Relaxed crystal structures

Ag2HgSnSe4 (Pmn21), relaxed in PBE:
{"group": "Pmn2_1", "cell": {"a": 8.6, "b": 7.564, "c": 7.161}, "sites": [["Ag", "4b", 0.2468, 0.1738, 0], ["Hg", "2a", 0, 0.35, 0.4838], ["Sn", "2a", 0, 0.6668, 0.987], ["Se", "2a", 0, 0.3441, 0.8665], ["Se", "2a", 0, 0.6818, 0.3506], ["Se", "4b", 0.2563, 0.1608, 0.3702]]}

Tl2HgSnSe4 (I-42m), relaxed in PBE:
{"group": "I-42m", "cell": {"a": 8.254, "c": 7.05}, "sites": [["Tl", "4c", 0, 0.5, 0], ["Hg", "2b", 0, 0, 0.5], ["Sn", "2a", 0, 0, 0], ["Se", "8i", 0.1716, 0.1716, 0.2312]]}

Sn3Ir2Se3 (R-3), relaxed in PBE:
{"group": "R-3", "cell": {"a": 12.851, "c": 7.958}, "sites": [["Ir", "3b", 0, 0, 0.5], ["Ir", "9d", 0.5, 0, 0.5], ["Se", "18f", 0.167, -0.0079, 0.3318], ["Sn", "18f", 0.0633, -0.2078, 0.1249]]}

PtSnSe (R3), relaxed in PBE:
{"group": "R3", "cell": {"a": 9.007, "c": 11.011}, "sites": [["Pt", "3a", 0, 0, 0], ["Pt", "9b", 0.1651, 0.3371, 0.3387], ["Sn", "3a", 0, 0, 0.3824], ["Se", "3a", 0, 0, 0.6262], ["Sn", "9b", 0.4188, 0.3368, 0.4638], ["Se", "9b", 0.5817, 0.663, 0.5453]]}

SnIrSe (P21/c), relaxed in PBE:
{"group": "P2_1/c", "cell": {"a": 6.495, "b": 6.422, "c": 6.527, "beta": 113.29}, "sites": [["Ir", "4e", 0.2903, 0.0074, 0.3027], ["Se", "4e", 0.3481, 0.3692, 0.1846], ["Sn", "4e", 0.1416, 0.6405, 0.3805]]}

Tl4SnSe3 (I4/mcm), relaxed in PBE:
{"group": "I4/mcm", "cell": {"a": 8.525, "c": 12.923}, "sites": [["Tl", "16l", 0.1484, 0.6484, 0.1552], ["Sn", "4c", 0, 0, 0], ["Se", "4a", 0, 0, 0.25], ["Se", "8h", 0.333, 0.833, 0]]}

Ag2BaSnSe4 (I222), relaxed in PBE:
{"group": "I222", "cell": {"a": 7.699, "b": 7.148, "c": 8.559}, "sites": [["Ba", "2a", 0, 0, 0], ["Sn", "2c", 0, 0, 0.5], ["Ag", "4j", 0, 0.5, 0.3223], ["Se", "8k", 0.1922, 0.2068, 0.3246]]}

BaAu2SnSe4 (I222), relaxed in PBE:
{"group": "I222", "cell": {"a": 8.373, "b": 6.877, "c": 8.51}, "sites": [["Ba", "2a", 0, 0, 0], ["Sn", "2c", 0, 0, 0.5], ["Au", "4j", 0, 0.5, 0.3215], ["Se", "8k", 0.1768, 0.214, 0.3186]]}
